Relaxed structures from a DFT study of the reaction SiCl3* → SiCl2* + Cl* (decomposition of an adsorbed fragment; the group's Cl moves to a surface Ge atom that is two bonds from its site, and its Si atom bonds to a surface Ge atom that is two bonds from its site) at the two atoms of one dimer (Ge-SiCl3 and Ge-Cl) on otherwise clean Si(001)-2×1, with its top layer of Ge

They can include metastable forms and reference structures, such as a clean host or a free molecule. Learned potentials proposed many of the starting structures, and made any amorphous part.

A slab (Cl4Ge16H32Si97), relaxed in r2SCAN+rVV10 with the first 64 atoms held:
149
Lattice="15.3748 0 0 0 15.3748 0 0 0 25" pbc="T T F"
H 1.922 0.789 6
H 5.766 0.789 6
H 9.609 0.789 6
H 13.453 0.789 6
H 1.922 3.055 6
H 5.766 3.055 6
H 9.609 3.055 6
H 13.453 3.055 6
H 1.922 4.633 6
H 5.766 4.633 6
H 9.609 4.633 6
H 13.453 4.633 6
H 1.922 6.899 6
H 5.766 6.899 6
H 9.609 6.899 6
H 13.453 6.899 6
H 1.922 8.476 6
H 5.766 8.476 6
H 9.609 8.476 6
H 13.453 8.476 6
H 1.922 10.742 6
H 5.766 10.742 6
H 9.609 10.742 6
H 13.453 10.742 6
H 1.922 12.32 6
H 5.766 12.32 6
H 9.609 12.32 6
H 13.453 12.32 6
H 1.922 14.586 6
H 5.766 14.586 6
H 9.609 14.586 6
H 13.453 14.586 6
Si 1.922 1.922 6.968
Si 5.766 1.922 6.968
Si 9.609 1.922 6.968
Si 13.453 1.922 6.968
Si 1.922 5.766 6.968
Si 5.766 5.766 6.968
Si 9.609 5.766 6.968
Si 13.453 5.766 6.968
Si 1.922 9.609 6.968
Si 5.766 9.609 6.968
Si 9.609 9.609 6.968
Si 13.453 9.609 6.968
Si 1.922 13.453 6.968
Si 5.766 13.453 6.968
Si 9.609 13.453 6.968
Si 13.453 13.453 6.968
Si 0 1.922 8.327
Si 3.844 1.922 8.327
Si 7.687 1.922 8.327
Si 11.531 1.922 8.327
Si 0 5.766 8.327
Si 3.844 5.766 8.327
Si 7.687 5.766 8.327
Si 11.531 5.766 8.327
Si 0 9.609 8.327
Si 3.844 9.609 8.327
Si 7.687 9.609 8.327
Si 11.531 9.609 8.327
Si 0 13.453 8.327
Si 3.844 13.453 8.327
Si 7.687 13.453 8.327
Si 11.531 13.453 8.327
Si 3.892 0 9.681
Si 7.678 0 9.687
Si 11.585 0 9.684
Si 15.36 0 9.687
Si 3.864 3.846 9.687
Si 7.637 3.843 9.685
Si 11.543 3.842 9.68
Si 15.333 3.841 9.678
Si 3.896 7.687 9.689
Si 7.662 7.687 9.681
Si 11.57 7.687 9.684
Si 15.364 7.688 9.686
Si 3.864 11.529 9.687
Si 7.637 11.532 9.685
Si 11.544 11.533 9.68
Si 15.333 11.534 9.679
Si 1.945 0 10.964
Si 9.64 -0.001 10.968
Si 1.904 3.845 10.964
Si 9.588 3.841 10.963
Si 1.946 7.688 10.971
Si 9.615 7.686 10.96
Si 1.904 11.532 10.964
Si 9.589 11.53 10.962
Si 5.787 0 11.113
Si 13.475 0 11.125
Si 13.434 3.829 11.1
Si 5.746 3.853 11.131
Si 5.788 7.688 11.134
Si 13.468 7.688 11.11
Si 5.746 11.522 11.131
Si 13.434 11.547 11.1
Si 1.921 1.923 12.299
Si 9.61 1.923 12.306
Si 1.922 5.763 12.307
Si 9.563 5.763 12.285
Si 1.922 9.614 12.306
Si 9.562 9.61 12.285
Si 9.611 13.448 12.304
Si 1.922 13.453 12.301
Si 5.758 1.919 12.509
Si 13.453 1.924 12.52
Si 13.477 5.749 12.482
Si 5.78 5.771 12.544
Si 5.78 9.605 12.543
Si 13.476 9.627 12.482
Si 5.759 13.456 12.509
Si 13.453 13.451 12.521
Si 11.459 5.752 13.705
Si 11.458 9.627 13.705
Si 3.767 1.795 13.793
Si 11.458 1.787 13.807
Si 7.752 2.042 13.783
Si 0.075 2.051 13.793
Si 0.068 5.621 13.792
Si 7.787 5.672 13.825
Si 3.77 5.898 13.803
Si 3.77 9.48 13.801
Si 7.786 9.702 13.825
Si 0.068 9.75 13.791
Si 0.075 13.32 13.796
Si 7.754 13.333 13.781
Si 3.769 13.583 13.794
Si 11.458 13.592 13.807
Ge 8.617 0.001 14.597
Ge 2.909 3.847 14.609
Ge 10.519 3.787 14.648
Ge 0.898 7.686 14.581
Ge 2.911 11.531 14.609
Ge 10.518 11.593 14.648
Ge 0.936 15.373 14.603
Ge 10.824 7.689 14.938
Ge 8.321 7.687 15.027
Ge 3.318 0.002 15.408
Ge 10.999 0.002 15.413
Ge 0.522 3.838 15.416
Ge 8.139 3.829 15.415
Ge 3.264 7.69 15.401
Ge 0.523 11.532 15.417
Ge 8.137 11.547 15.414
Cl 11.854 7.689 16.873
Si 7.919 7.685 17.366
Cl 5.913 7.678 17.776
Cl 8.743 6.039 18.255
Cl 8.732 9.338 18.253

A slab (Cl4Ge16H32Si97), relaxed in r2SCAN+rVV10 with the first 64 atoms held:
149
Lattice="15.3748 0 0 0 15.3748 0 0 0 25" pbc="T T F"
H 1.922 0.789 6
H 5.766 0.789 6
H 9.609 0.789 6
H 13.453 0.789 6
H 1.922 3.055 6
H 5.766 3.055 6
H 9.609 3.055 6
H 13.453 3.055 6
H 1.922 4.633 6
H 5.766 4.633 6
H 9.609 4.633 6
H 13.453 4.633 6
H 1.922 6.899 6
H 5.766 6.899 6
H 9.609 6.899 6
H 13.453 6.899 6
H 1.922 8.476 6
H 5.766 8.476 6
H 9.609 8.476 6
H 13.453 8.476 6
H 1.922 10.742 6
H 5.766 10.742 6
H 9.609 10.742 6
H 13.453 10.742 6
H 1.922 12.32 6
H 5.766 12.32 6
H 9.609 12.32 6
H 13.453 12.32 6
H 1.922 14.586 6
H 5.766 14.586 6
H 9.609 14.586 6
H 13.453 14.586 6
Si 1.922 1.922 6.968
Si 5.766 1.922 6.968
Si 9.609 1.922 6.968
Si 13.453 1.922 6.968
Si 1.922 5.766 6.968
Si 5.766 5.766 6.968
Si 9.609 5.766 6.968
Si 13.453 5.766 6.968
Si 1.922 9.609 6.968
Si 5.766 9.609 6.968
Si 9.609 9.609 6.968
Si 13.453 9.609 6.968
Si 1.922 13.453 6.968
Si 5.766 13.453 6.968
Si 9.609 13.453 6.968
Si 13.453 13.453 6.968
Si 0 1.922 8.327
Si 3.844 1.922 8.327
Si 7.687 1.922 8.327
Si 11.531 1.922 8.327
Si 0 5.766 8.327
Si 3.844 5.766 8.327
Si 7.687 5.766 8.327
Si 11.531 5.766 8.327
Si 0 9.609 8.327
Si 3.844 9.609 8.327
Si 7.687 9.609 8.327
Si 11.531 9.609 8.327
Si 0 13.453 8.327
Si 3.844 13.453 8.327
Si 7.687 13.453 8.327
Si 11.531 13.453 8.327
Si 3.858 0 9.688
Si 7.638 0 9.689
Si 11.541 0 9.69
Si 15.323 0 9.686
Si 3.888 3.842 9.681
Si 7.672 3.841 9.679
Si 11.583 3.842 9.684
Si 15.36 3.843 9.683
Si 3.855 7.687 9.684
Si 7.646 7.687 9.684
Si 11.556 7.687 9.681
Si 15.324 7.687 9.686
Si 3.888 11.533 9.681
Si 7.672 11.534 9.679
Si 11.584 11.533 9.684
Si 15.36 11.532 9.683
Si 1.899 0.001 10.966
Si 9.582 0 10.979
Si 1.941 3.844 10.965
Si 9.628 3.837 10.956
Si 1.898 7.688 10.968
Si 9.6 7.687 10.959
Si 1.941 11.533 10.965
Si 9.629 11.539 10.955
Si 5.744 0 11.127
Si 13.428 0 11.123
Si 5.786 3.833 11.108
Si 13.479 3.844 11.121
Si 5.748 7.687 11.111
Si 13.432 7.687 11.127
Si 5.786 11.541 11.108
Si 13.48 11.53 11.121
Si 1.922 1.924 12.302
Si 9.615 1.929 12.313
Si 1.919 5.764 12.303
Si 9.649 5.756 12.275
Si 1.92 9.613 12.302
Si 9.65 9.619 12.273
Si 9.614 13.446 12.315
Si 1.923 13.454 12.302
Si 5.765 1.924 12.524
Si 13.456 1.922 12.518
Si 5.741 5.757 12.494
Si 13.453 5.759 12.522
Si 5.741 9.617 12.493
Si 13.453 9.614 12.522
Si 5.766 13.45 12.523
Si 13.456 13.452 12.518
Si 7.763 5.774 13.718
Si 7.765 9.601 13.714
Si 0.076 1.793 13.798
Si 7.762 1.792 13.807
Si 3.768 2.054 13.798
Si 11.465 2.054 13.804
Si 3.764 5.633 13.792
Si 11.447 5.638 13.785
Si 0.074 5.895 13.8
Si 0.075 9.474 13.8
Si 3.764 9.74 13.792
Si 11.447 9.737 13.783
Si 3.769 13.32 13.799
Si 11.466 13.318 13.806
Si 0.077 13.577 13.796
Si 7.761 13.582 13.81
Ge 2.909 -0.001 14.604
Ge 0.936 3.845 14.612
Ge 2.918 7.686 14.609
Ge 0.938 11.525 14.608
Ge 10.605 15.373 14.603
Ge 8.689 3.798 14.653
Ge 8.688 11.575 14.656
Ge 10.933 7.688 14.904
Ge 8.43 7.688 14.963
Ge 8.223 0 15.407
Ge 3.323 3.847 15.416
Ge 11.072 3.854 15.434
Ge 0.528 7.685 15.424
Ge 3.324 11.526 15.416
Ge 11.072 11.517 15.435
Ge 0.527 15.372 15.409
Cl 5.436 7.691 17.031
Cl 11.651 7.692 16.974
Si 7.497 7.712 17.118
Cl 8.047 9.41 18.112
Cl 8.078 6.071 18.184

A slab (Cl4Ge16H34Si97), relaxed in r2SCAN+rVV10 with the first 64 atoms held:
151
Lattice="15.3748 0 0 0 15.3748 0 0 0 25" pbc="T T F"
H 1.922 0.789 6
H 5.766 0.789 6
H 9.609 0.789 6
H 13.453 0.789 6
H 1.922 3.055 6
H 5.766 3.055 6
H 9.609 3.055 6
H 13.453 3.055 6
H 1.922 4.633 6
H 5.766 4.633 6
H 9.609 4.633 6
H 13.453 4.633 6
H 1.922 6.899 6
H 5.766 6.899 6
H 9.609 6.899 6
H 13.453 6.899 6
H 1.922 8.476 6
H 5.766 8.476 6
H 9.609 8.476 6
H 13.453 8.476 6
H 1.922 10.742 6
H 5.766 10.742 6
H 9.609 10.742 6
H 13.453 10.742 6
H 1.922 12.32 6
H 5.766 12.32 6
H 9.609 12.32 6
H 13.453 12.32 6
H 1.922 14.586 6
H 5.766 14.586 6
H 9.609 14.586 6
H 13.453 14.586 6
Si 1.922 1.922 6.968
Si 5.766 1.922 6.968
Si 9.609 1.922 6.968
Si 13.453 1.922 6.968
Si 1.922 5.766 6.968
Si 5.766 5.766 6.968
Si 9.609 5.766 6.968
Si 13.453 5.766 6.968
Si 1.922 9.609 6.968
Si 5.766 9.609 6.968
Si 9.609 9.609 6.968
Si 13.453 9.609 6.968
Si 1.922 13.453 6.968
Si 5.766 13.453 6.968
Si 9.609 13.453 6.968
Si 13.453 13.453 6.968
Si 0 1.922 8.327
Si 3.844 1.922 8.327
Si 7.687 1.922 8.327
Si 11.531 1.922 8.327
Si 0 5.766 8.327
Si 3.844 5.766 8.327
Si 7.687 5.766 8.327
Si 11.531 5.766 8.327
Si 0 9.609 8.327
Si 3.844 9.609 8.327
Si 7.687 9.609 8.327
Si 11.531 9.609 8.327
Si 0 13.453 8.327
Si 3.844 13.453 8.327
Si 7.687 13.453 8.327
Si 11.531 13.453 8.327
Si 15.325 0 9.682
Si 3.893 3.846 9.693
Si 7.663 3.844 9.687
Si 11.555 3.85 9.701
Si 15.354 3.843 9.69
Si 3.858 7.682 9.679
Si 7.648 7.684 9.681
Si 11.569 7.675 9.663
Si 15.34 7.685 9.679
Si 3.887 11.538 9.678
Si 7.668 11.536 9.675
Si 11.591 11.543 9.67
Si 15.366 11.535 9.683
Si 3.866 15.371 9.695
Si 7.639 15.373 9.696
Si 11.527 15.368 9.693
Si 9.622 7.654 10.927
Si 9.638 11.562 10.926
Si 1.898 0.005 10.964
Si 1.939 3.848 10.971
Si 9.597 3.858 10.997
Si 1.908 7.69 10.969
Si 1.945 11.535 10.967
Si 9.576 15.354 11.003
Si 5.79 3.844 11.139
Si 13.46 3.844 11.125
Si 5.743 7.677 11.105
Si 13.446 7.68 11.102
Si 13.479 11.539 11.111
Si 5.778 11.55 11.106
Si 5.752 15.364 11.148
Si 13.422 15.373 11.109
Si 9.698 9.608 12.153
Si 1.919 1.924 12.305
Si 9.565 1.918 12.307
Si 1.917 5.771 12.31
Si 9.571 5.791 12.335
Si 1.944 9.613 12.304
Si 9.536 13.421 12.35
Si 1.908 13.46 12.301
Si 5.766 1.917 12.538
Si 13.458 1.912 12.513
Si 5.755 5.779 12.539
Si 13.461 5.769 12.517
Si 5.75 9.613 12.456
Si 13.501 9.607 12.482
Si 13.446 13.458 12.513
Si 5.775 13.438 12.561
Si 7.845 9.603 13.506
Si 11.478 9.635 13.677
Si 0.072 1.795 13.799
Si 7.766 1.805 13.814
Si 11.442 1.95 13.766
Si 3.764 2.058 13.804
Si 3.76 5.641 13.806
Si 11.438 5.742 13.758
Si 0.072 5.907 13.808
Si 0.092 9.475 13.79
Si 3.791 9.748 13.798
Si 3.753 13.329 13.793
Si 11.43 13.399 13.777
Si 0.06 13.593 13.796
Si 7.739 5.835 13.856
Si 7.75 13.48 13.918
Ge 2.902 0.006 14.61
Ge 0.931 3.851 14.607
Ge 2.921 7.702 14.613
Ge 0.921 11.539 14.588
Ge 10.462 15.364 14.679
Ge 10.856 7.725 14.934
Ge 8.333 3.815 14.994
Ge 8.32 11.371 15.034
Ge 10.818 11.467 15.033
Ge 10.83 3.85 15.069
Ge 8.361 7.856 15.058
Ge 0.517 0.004 15.415
Ge 3.312 3.848 15.423
Ge 0.532 7.7 15.427
Ge 3.293 11.541 15.403
Ge 8.102 15.371 15.449
H 11.418 11.449 16.442
H 11.386 3.832 16.494
Si 7.766 9.607 16.653
Cl 11.769 7.771 16.921
Cl 7.539 3.813 17.03
Cl 5.74 9.491 17.043
Cl 8.746 9.653 18.452

A slab (Cl4Ge16H32Si97), relaxed in r2SCAN+rVV10 with the first 64 atoms held:
149
Lattice="15.3748 0 0 0 15.3748 0 0 0 25" pbc="T T F"
H 1.922 0.789 6
H 5.766 0.789 6
H 9.609 0.789 6
H 13.453 0.789 6
H 1.922 3.055 6
H 5.766 3.055 6
H 9.609 3.055 6
H 13.453 3.055 6
H 1.922 4.633 6
H 5.766 4.633 6
H 9.609 4.633 6
H 13.453 4.633 6
H 1.922 6.899 6
H 5.766 6.899 6
H 9.609 6.899 6
H 13.453 6.899 6
H 1.922 8.476 6
H 5.766 8.476 6
H 9.609 8.476 6
H 13.453 8.476 6
H 1.922 10.742 6
H 5.766 10.742 6
H 9.609 10.742 6
H 13.453 10.742 6
H 1.922 12.32 6
H 5.766 12.32 6
H 9.609 12.32 6
H 13.453 12.32 6
H 1.922 14.586 6
H 5.766 14.586 6
H 9.609 14.586 6
H 13.453 14.586 6
Si 1.922 1.922 6.968
Si 5.766 1.922 6.968
Si 9.609 1.922 6.968
Si 13.453 1.922 6.968
Si 1.922 5.766 6.968
Si 5.766 5.766 6.968
Si 9.609 5.766 6.968
Si 13.453 5.766 6.968
Si 1.922 9.609 6.968
Si 5.766 9.609 6.968
Si 9.609 9.609 6.968
Si 13.453 9.609 6.968
Si 1.922 13.453 6.968
Si 5.766 13.453 6.968
Si 9.609 13.453 6.968
Si 13.453 13.453 6.968
Si 0 1.922 8.327
Si 3.844 1.922 8.327
Si 7.687 1.922 8.327
Si 11.531 1.922 8.327
Si 0 5.766 8.327
Si 3.844 5.766 8.327
Si 7.687 5.766 8.327
Si 11.531 5.766 8.327
Si 0 9.609 8.327
Si 3.844 9.609 8.327
Si 7.687 9.609 8.327
Si 11.531 9.609 8.327
Si 0 13.453 8.327
Si 3.844 13.453 8.327
Si 7.687 13.453 8.327
Si 11.531 13.453 8.327
Si 15.326 0 9.681
Si 3.893 3.846 9.693
Si 7.665 3.844 9.688
Si 11.554 3.849 9.702
Si 15.355 3.843 9.688
Si 3.855 7.682 9.675
Si 7.647 7.684 9.68
Si 11.568 7.675 9.664
Si 15.341 7.685 9.678
Si 3.888 11.538 9.678
Si 7.67 11.537 9.677
Si 11.59 11.543 9.671
Si 15.368 11.535 9.681
Si 3.865 15.371 9.693
Si 7.641 15.372 9.696
Si 11.523 15.368 9.697
Si 9.621 7.653 10.93
Si 9.64 11.568 10.934
Si 1.899 0.005 10.963
Si 1.939 3.847 10.971
Si 9.598 3.854 11.003
Si 1.908 7.689 10.968
Si 1.946 11.534 10.967
Si 9.575 15.354 11.013
Si 13.424 -0.001 11.107
Si 5.79 3.844 11.139
Si 13.462 3.844 11.122
Si 5.738 7.676 11.099
Si 13.447 7.68 11.099
Si 13.481 11.539 11.107
Si 5.779 11.551 11.106
Si 5.75 15.364 11.143
Si 9.692 9.612 12.155
Si 1.919 1.923 12.305
Si 9.558 1.921 12.323
Si 1.917 5.77 12.309
Si 9.567 5.784 12.341
Si 1.944 9.612 12.304
Si 1.911 13.46 12.299
Si 5.744 9.61 12.449
Si 9.532 13.419 12.371
Si 5.761 1.915 12.535
Si 13.463 1.914 12.509
Si 5.751 5.783 12.534
Si 13.465 5.769 12.512
Si 13.507 9.608 12.477
Si 13.458 13.458 12.508
Si 5.773 13.441 12.559
Si 7.834 9.596 13.502
Si 11.489 9.632 13.671
Si 0.073 1.793 13.8
Si 7.751 1.792 13.819
Si 11.455 1.955 13.77
Si 3.763 2.059 13.804
Si 3.759 5.644 13.804
Si 11.448 5.741 13.756
Si 0.073 5.906 13.807
Si 0.094 9.473 13.791
Si 3.791 9.749 13.798
Si 3.754 13.332 13.792
Si 11.454 13.404 13.783
Si 0.066 13.593 13.795
Si 7.73 5.841 13.854
Si 7.737 13.494 13.924
Ge 2.902 0.008 14.611
Ge 0.93 3.849 14.607
Ge 2.92 7.703 14.614
Ge 0.924 11.537 14.587
Ge 10.485 15.365 14.677
Ge 10.86 7.725 14.929
Ge 8.295 3.814 14.989
Ge 8.277 11.372 15.031
Ge 10.789 11.47 15
Ge 10.812 3.85 15.065
Ge 8.364 7.856 15.057
Ge 0.517 0.003 15.417
Ge 3.312 3.85 15.422
Ge 0.53 7.698 15.43
Ge 3.295 11.542 15.401
Ge 8.113 15.373 15.46
Si 7.757 9.599 16.654
Cl 11.773 7.776 16.916
Cl 7.481 3.831 17.015
Cl 5.733 9.468 17.046
Cl 8.74 9.652 18.451

A slab (Cl4Ge16H32Si97), relaxed in r2SCAN+rVV10 with the first 64 atoms held:
149
Lattice="15.3748 0 0 0 15.3748 0 0 0 25" pbc="T T F"
H 1.922 0.789 6
H 5.766 0.789 6
H 9.609 0.789 6
H 13.453 0.789 6
H 1.922 3.055 6
H 5.766 3.055 6
H 9.609 3.055 6
H 13.453 3.055 6
H 1.922 4.633 6
H 5.766 4.633 6
H 9.609 4.633 6
H 13.453 4.633 6
H 1.922 6.899 6
H 5.766 6.899 6
H 9.609 6.899 6
H 13.453 6.899 6
H 1.922 8.476 6
H 5.766 8.476 6
H 9.609 8.476 6
H 13.453 8.476 6
H 1.922 10.742 6
H 5.766 10.742 6
H 9.609 10.742 6
H 13.453 10.742 6
H 1.922 12.32 6
H 5.766 12.32 6
H 9.609 12.32 6
H 13.453 12.32 6
H 1.922 14.586 6
H 5.766 14.586 6
H 9.609 14.586 6
H 13.453 14.586 6
Si 1.922 1.922 6.968
Si 5.766 1.922 6.968
Si 9.609 1.922 6.968
Si 13.453 1.922 6.968
Si 1.922 5.766 6.968
Si 5.766 5.766 6.968
Si 9.609 5.766 6.968
Si 13.453 5.766 6.968
Si 1.922 9.609 6.968
Si 5.766 9.609 6.968
Si 9.609 9.609 6.968
Si 13.453 9.609 6.968
Si 1.922 13.453 6.968
Si 5.766 13.453 6.968
Si 9.609 13.453 6.968
Si 13.453 13.453 6.968
Si 0 1.922 8.327
Si 3.844 1.922 8.327
Si 7.687 1.922 8.327
Si 11.531 1.922 8.327
Si 0 5.766 8.327
Si 3.844 5.766 8.327
Si 7.687 5.766 8.327
Si 11.531 5.766 8.327
Si 0 9.609 8.327
Si 3.844 9.609 8.327
Si 7.687 9.609 8.327
Si 11.531 9.609 8.327
Si 0 13.453 8.327
Si 3.844 13.453 8.327
Si 7.687 13.453 8.327
Si 11.531 13.453 8.327
Si 3.868 0.005 9.699
Si 7.646 0.003 9.699
Si 11.527 0.009 9.695
Si 15.32 0 9.688
Si 3.879 3.837 9.678
Si 7.66 3.839 9.665
Si 11.589 3.834 9.666
Si 15.361 3.842 9.681
Si 3.86 7.69 9.684
Si 7.654 7.689 9.684
Si 11.569 7.698 9.661
Si 15.332 7.688 9.687
Si 3.897 11.528 9.695
Si 7.672 11.532 9.688
Si 11.562 11.526 9.701
Si 15.358 11.53 9.69
Si 9.627 3.814 10.905
Si 9.629 7.721 10.929
Si 9.582 0.023 11.01
Si 1.937 3.84 10.967
Si 1.906 7.686 10.971
Si 1.944 11.526 10.971
Si 9.607 11.522 10.997
Si 1.898 15.37 10.965
Si 5.773 3.834 11.097
Si 13.476 3.833 11.107
Si 5.753 7.702 11.11
Si 13.432 7.684 11.115
Si 5.798 11.534 11.138
Si 13.467 11.523 11.125
Si 13.415 15.371 11.118
Si 5.76 0.017 11.151
Si 9.686 5.756 12.142
Si 1.902 1.917 12.301
Si 9.554 1.97 12.337
Si 1.926 5.761 12.304
Si 1.925 9.605 12.314
Si 9.609 9.588 12.327
Si 1.924 13.45 12.307
Si 9.6 13.462 12.315
Si 13.422 1.918 12.526
Si 5.739 5.758 12.478
Si 13.449 5.751 12.515
Si 13.442 9.6 12.538
Si 13.437 13.45 12.527
Si 5.773 1.953 12.573
Si 5.776 9.603 12.555
Si 5.783 13.46 12.55
Si 7.84 5.777 13.509
Si 11.418 5.585 13.707
Si 0.047 1.774 13.791
Si 3.745 2.059 13.797
Si 11.415 2.104 13.783
Si 3.769 5.633 13.802
Si 0.068 5.885 13.787
Si 0.071 9.462 13.802
Si 7.785 9.575 13.831
Si 3.771 9.742 13.814
Si 11.434 9.693 13.796
Si 3.773 13.324 13.806
Si 11.448 13.28 13.81
Si 0.067 13.567 13.79
Si 7.795 13.573 13.801
Si 7.763 2.006 13.898
Ge 2.896 -0.001 14.609
Ge 0.912 3.827 14.593
Ge 2.91 7.686 14.619
Ge 0.939 11.517 14.61
Ge 10.524 15.366 14.606
Ge 10.856 7.625 14.931
Ge 8.508 4.053 15.106
Ge 8.378 7.537 15.087
Ge 8.521 11.575 15.055
Ge 8.194 0.041 15.409
Ge 3.279 3.84 15.416
Ge 0.521 7.669 15.426
Ge 3.32 11.535 15.433
Ge 0.512 15.361 15.412
Ge 11.031 3.894 15.501
Ge 11.031 11.495 15.497
Si 7.742 5.793 16.669
Cl 11.761 7.561 16.917
Cl 7.401 11.549 16.948
Cl 5.703 5.911 16.99
Cl 8.652 5.811 18.504

A slab (Cl4Ge16H32Si97), relaxed in r2SCAN+rVV10 with the first 64 atoms held:
149
Lattice="15.3748 0 0 0 15.3748 0 0 0 25" pbc="T T F"
H 1.922 0.789 6
H 5.766 0.789 6
H 9.609 0.789 6
H 13.453 0.789 6
H 1.922 3.055 6
H 5.766 3.055 6
H 9.609 3.055 6
H 13.453 3.055 6
H 1.922 4.633 6
H 5.766 4.633 6
H 9.609 4.633 6
H 13.453 4.633 6
H 1.922 6.899 6
H 5.766 6.899 6
H 9.609 6.899 6
H 13.453 6.899 6
H 1.922 8.476 6
H 5.766 8.476 6
H 9.609 8.476 6
H 13.453 8.476 6
H 1.922 10.742 6
H 5.766 10.742 6
H 9.609 10.742 6
H 13.453 10.742 6
H 1.922 12.32 6
H 5.766 12.32 6
H 9.609 12.32 6
H 13.453 12.32 6
H 1.922 14.586 6
H 5.766 14.586 6
H 9.609 14.586 6
H 13.453 14.586 6
Si 1.922 1.922 6.968
Si 5.766 1.922 6.968
Si 9.609 1.922 6.968
Si 13.453 1.922 6.968
Si 1.922 5.766 6.968
Si 5.766 5.766 6.968
Si 9.609 5.766 6.968
Si 13.453 5.766 6.968
Si 1.922 9.609 6.968
Si 5.766 9.609 6.968
Si 9.609 9.609 6.968
Si 13.453 9.609 6.968
Si 1.922 13.453 6.968
Si 5.766 13.453 6.968
Si 9.609 13.453 6.968
Si 13.453 13.453 6.968
Si 0 1.922 8.327
Si 3.844 1.922 8.327
Si 7.687 1.922 8.327
Si 11.531 1.922 8.327
Si 0 5.766 8.327
Si 3.844 5.766 8.327
Si 7.687 5.766 8.327
Si 11.531 5.766 8.327
Si 0 9.609 8.327
Si 3.844 9.609 8.327
Si 7.687 9.609 8.327
Si 11.531 9.609 8.327
Si 0 13.453 8.327
Si 3.844 13.453 8.327
Si 7.687 13.453 8.327
Si 11.531 13.453 8.327
Si 7.635 -0.001 9.694
Si 15.323 0.002 9.682
Si 3.892 3.847 9.692
Si 7.668 3.842 9.688
Si 11.562 3.849 9.701
Si 15.353 3.844 9.688
Si 3.856 7.681 9.68
Si 7.646 7.685 9.68
Si 11.567 7.674 9.666
Si 15.337 7.684 9.68
Si 3.887 11.538 9.678
Si 7.667 11.534 9.674
Si 11.592 11.543 9.668
Si 15.369 11.534 9.68
Si 3.864 15.372 9.696
Si 11.526 15.37 9.696
Si 9.615 7.654 10.929
Si 9.639 11.557 10.922
Si 1.897 0.006 10.964
Si 1.938 3.849 10.969
Si 9.605 3.849 10.998
Si 1.906 7.69 10.969
Si 1.945 11.537 10.969
Si 9.568 15.355 11.003
Si 13.423 0.01 11.112
Si 5.793 3.846 11.135
Si 13.467 3.845 11.129
Si 5.743 7.678 11.107
Si 13.444 7.67 11.108
Si 13.483 11.538 11.104
Si 5.779 11.55 11.106
Si 5.751 15.365 11.148
Si 9.702 9.609 12.161
Si 1.916 1.926 12.303
Si 9.598 1.914 12.33
Si 1.912 5.77 12.309
Si 9.593 5.781 12.338
Si 1.945 9.614 12.305
Si 9.531 13.417 12.337
Si 1.908 13.461 12.302
Si 5.761 1.924 12.535
Si 13.445 1.92 12.527
Si 5.753 5.776 12.538
Si 13.44 5.761 12.531
Si 5.748 9.613 12.458
Si 13.513 9.607 12.474
Si 13.461 13.461 12.497
Si 5.774 13.438 12.562
Si 7.844 9.612 13.511
Si 11.5 9.607 13.677
Si 11.441 13.44 13.734
Si 0.07 1.797 13.798
Si 7.752 1.791 13.827
Si 3.76 2.058 13.802
Si 11.453 2.059 13.824
Si 3.756 5.645 13.804
Si 11.425 5.646 13.793
Si 0.064 5.904 13.806
Si 0.095 9.475 13.792
Si 3.79 9.749 13.801
Si 3.753 13.329 13.794
Si 0.061 13.593 13.799
Si 7.732 5.845 13.869
Si 7.751 13.486 13.913
Ge 2.9 0.005 14.609
Ge 0.926 3.851 14.61
Ge 2.915 7.704 14.612
Ge 0.917 11.538 14.594
Ge 10.525 0.046 14.652
Ge 8.675 3.81 14.681
Ge 10.9 7.678 14.922
Ge 8.408 7.866 15.043
Ge 10.81 11.49 14.961
Ge 8.305 11.375 15.055
Ge 0.517 0.007 15.417
Ge 3.308 3.85 15.418
Ge 11.06 3.863 15.437
Ge 0.526 7.696 15.428
Ge 3.292 11.542 15.406
Ge 8.159 15.36 15.45
Si 7.778 9.582 16.662
Cl 11.767 7.701 16.925
Cl 11.75 11.565 16.93
Cl 5.741 9.456 16.999
Cl 8.707 9.607 18.482
